Relaxed surfaces of MnHfO3 (R-3)

Miller indices refer to the conventional cell with roughly a = 5.4 Å, c = 14.3 Å. A slab's termination, or an adsorbate's site, needn't be the most stable one. Unless it was free, the lattice is the bulk crystal's, which may come from another functional.

A (0001) slab (4 Hf, 4 Mn and 12 O atoms), relaxed in r2SCAN:
20
Lattice="5.3956 0 0 -2.6978 4.6727 0 0 0 23.8117" pbc="T T F"
Mn 0 0 8.021
O 1.923 0.073 8.371
O 4.371 1.629 8.371
O 1.8 2.971 8.371
Hf 0 3.115 9.266
Hf 2.698 1.558 9.675
O 0.886 1.725 10.639
O -1.647 3.043 10.639
O 0.761 4.578 10.639
Mn 0 0 11.516
Mn 0 3.115 12.294
O 1.648 0.072 13.173
O 4.509 1.391 13.173
O 1.936 3.21 13.173
Hf 2.698 1.558 14.138
Hf 0 0 14.545
O 3.596 0.145 15.441
O 1.025 1.486 15.441
O 3.472 3.042 15.441
Mn 0 3.115 15.789

A (0001) slab with CO added as an adsorbate (1 C, 4 Hf, 4 Mn and 13 O atoms), relaxed in r2SCAN with the first 11 atoms held:
22
Lattice="5.3956 0 0 -2.6978 4.6727 0 0 0 23.8117" pbc="T T F"
Mn 0 0 6.771
O 1.923 0.073 7.121
O 4.371 1.629 7.121
O 1.8 2.971 7.121
Hf 0 3.115 8.016
Hf 2.698 1.558 8.425
O 0.886 1.725 9.389
O -1.647 3.043 9.389
O 0.761 4.578 9.389
Mn 0 0 10.266
Mn 0 3.115 11.044
O 1.64 0.086 11.913
O 4.499 1.378 11.913
O 1.951 3.207 11.913
Hf 2.696 1.557 12.882
Hf 2.696 4.672 13.277
O 3.575 0.099 14.169
O 0.994 1.525 14.169
O 3.52 3.047 14.17
Mn -0.003 3.114 14.775
C 0.068 3.159 16.9
O 0.15 3.213 18.026

A (0001) slab (4 Hf, 4 Mn and 12 O atoms), relaxed in HSE06+D4 with the first 11 atoms held:
20
Lattice="5.3956 0 0 -2.6978 4.6727 0 0 0 23.8117" pbc="T T F"
Mn 0 0 6.771
O 1.923 0.073 7.121
O 4.371 1.629 7.121
O 1.8 2.971 7.121
Hf 0 3.115 8.016
Hf 2.698 1.558 8.425
O 0.886 1.725 9.389
O -1.647 3.043 9.389
O 0.761 4.578 9.389
Mn 0 0 10.266
Mn 0 3.115 11.044
O 1.647 0.075 11.926
O 4.508 1.389 11.926
O 1.939 3.209 11.926
Hf 2.698 1.558 12.884
Hf 0 0 13.287
O 3.599 0.148 14.179
O 1.026 1.482 14.179
O 3.468 3.043 14.179
Mn 0 3.115 14.528

A (0001) slab with CO added as an adsorbate (1 C, 4 Hf, 4 Mn and 13 O atoms), relaxed in HSE06+D4 with the first 11 atoms held:
22
Lattice="5.3956 0 0 -2.6978 4.6727 0 0 0 23.8117" pbc="T T F"
Mn 0 0 6.771
O 1.923 0.073 7.121
O 4.371 1.629 7.121
O 1.8 2.971 7.121
Hf 0 3.115 8.016
Hf 2.698 1.558 8.425
O 0.886 1.725 9.389
O -1.647 3.043 9.389
O 0.761 4.578 9.389
Mn 0 0 10.266
Mn 0 3.115 11.044
O 1.646 0.079 11.923
O 4.503 1.386 11.923
O 1.943 3.207 11.922
Hf 2.697 1.557 12.888
Hf 2.697 4.672 13.275
O 3.598 0.14 14.18
O 1.019 1.485 14.18
O 3.473 3.046 14.182
Mn -0.003 3.113 14.637
C 0.131 3.201 16.923
O 0.27 3.292 18.031
